Relaxed structures: Im-3m Na(110) on Fm-3m Co2MnGe(110)

2 cells of Na(110) on 1 of Co2MnGe(110), with [001] along [1-10]; the film is strained by −4.2% and −4.2% in the plane and +3.3% along its normal. The learned potential PET-MAD placed the film on the substrate, for up to three pairs of terminations. DFT then relaxed up to 6 Å on each side of the interface, with the rest of the substrate held and the rest of the film rigid, and the same atoms of each slab alone.

The interface (Co12Ge6Mn6Na8), relaxed in r2SCAN+rVV10:
32
Lattice="4.0087 0 0 0 5.6692 0 0 0 35.84" pbc="T T F"
Ge 2.004 0 7.055
Co 0 1.417 7.055
Mn 2.004 2.835 7.055
Co 0 4.252 7.055
Mn 0 0 9.06
Co 2.004 1.417 9.06
Ge 0 2.835 9.06
Co 2.004 4.252 9.06
Ge 2.004 0 11.064
Co 0 1.417 11.064
Mn 2.004 2.835 11.064
Co 0 4.252 11.064
Mn 4.007 0 13.061
Co 2.003 1.413 13.068
Ge 4.007 2.835 13.068
Co 2.003 4.256 13.068
Ge 1.997 0 15.122
Co 4.003 1.401 15.056
Mn 2 2.834 15.069
Co 4.003 4.268 15.056
Ge 0.003 2.835 16.993
Mn 3.987 0 17.092
Co 1.999 1.489 17.144
Co 1.999 4.18 17.143
Na 1.499 5.662 19.746
Na 3.362 2.826 19.78
Na 3.413 0.015 22.889
Na 1.395 2.848 22.92
Na 1.386 0.007 25.975
Na 3.39 2.842 25.975
Na 3.394 0.012 28.947
Na 1.389 2.846 28.947

The strained slab of Im-3m Na(110) alone (Na8), relaxed in r2SCAN+rVV10:
8
Lattice="4.0087 0 0 0 5.6692 0 0 0 22.4" pbc="T T F"
Na 1.22 0.016 6.63
Na 3.224 2.85 6.63
Na 3.223 0.015 9.682
Na 1.218 2.849 9.682
Na 1.218 0.007 12.7
Na 3.223 2.842 12.7
Na 3.226 0.012 15.671
Na 1.222 2.846 15.671
